Crystal record: CuAg3Si2S2Se4 (P1)

This crystal was derived from Cu2SiSSe2 (Cmc21; itself a constructed crystal) by replacing 75% of the Cu by Ag in an ordered pattern.

Method
VASP relaxed the cell in HSE06, with PBE PAW potentials (Si, S, Cu, Se, Ag), a 500 eV cutoff, Gaussian smearing of 0.02 eV, 25% exact exchange screened at 0.2 1/Å, and energies, forces and stresses corrected to twice the k-points along each axis by r2SCAN's change. A copy was also relaxed with r2SCAN (VASP).

Computing times, on virtual CPUs of a shared Intel Xeon server
Method | k-points | One run
HSE06 (VASP) | 3×3×3 | 15 min on 16 CPUs
r2SCAN (VASP) | 4×4×4 | 3.3 min on 12 CPUs
MS0 (VASP) | 4×4×4 | 16 min on 2 CPUs
r2SCAN0 (VASP) | 2×2×2 | 5.1 min on 6 CPUs
One run is the wall time to compute the 12-atom cell from scratch, at fixed geometry with those k-points, plus any analysis of its bands, orbitals and charges, which differs between methods. Semilocal runs correct the energies, forces and stresses of HSE06 (VASP) for a coarse k-mesh, and a single run's time leaves them out.

The formation energy's elemental references include the S8 molecule. The HSE06 k-mesh is coarse, which can put its gap about 0.05 eV off.

Structure
The crystal is triclinic (P1). Its primitive cell in POSCAR format:
CuAg3Si2S2Se4
1.0
6.0549 -3.5306 -0.0464
6.0534 3.5285 0.0045
-0.0237 0.0494 6.362
Si S Ag Cu Se
2 2 3 1 4
Direct
0.6471 0.3509 0.4816
0.351 0.6563 0.9751
0.6307 0.3757 0.8344
0.3782 0.6489 0.3328
0.0015 0.2951 0.0038
0.0001 0.7018 0.4777
0.7009 0.009 0.0024
0.3012 0.9752 0.4957
0.9702 0.3272 0.4111
0.0481 0.6452 0.8941
0.6131 0.0587 0.4032
0.3578 0.9559 0.8717

Stability
At 0 K, the machine-learned potential PET-OMAD-S finds no imaginary vibration at the zone centre. Its HSE06 energy of mixing from Cu2SiSSe2 and Ag2SiSSe2 in the Cmc21 structure is +7 meV/atom.

Properties
Method | Band gap (eV) | Formation energy (eV/atom) | Volume per atom (Å³)
HSE06 | 1.85 | −0.403 | 22.66
r2SCAN | 1.11 | −0.367 | 22.28

In HSE06 the gap is indirect. r2SCAN0 typically makes a semiconductor's gap 0.7 eV too wide. The hybrid r2SCAN0 in the program VASP disagrees on the band gap, giving 2.82 eV. PBEsol in the program Quantum ESPRESSO disagrees on the band gap, giving 0.58 eV.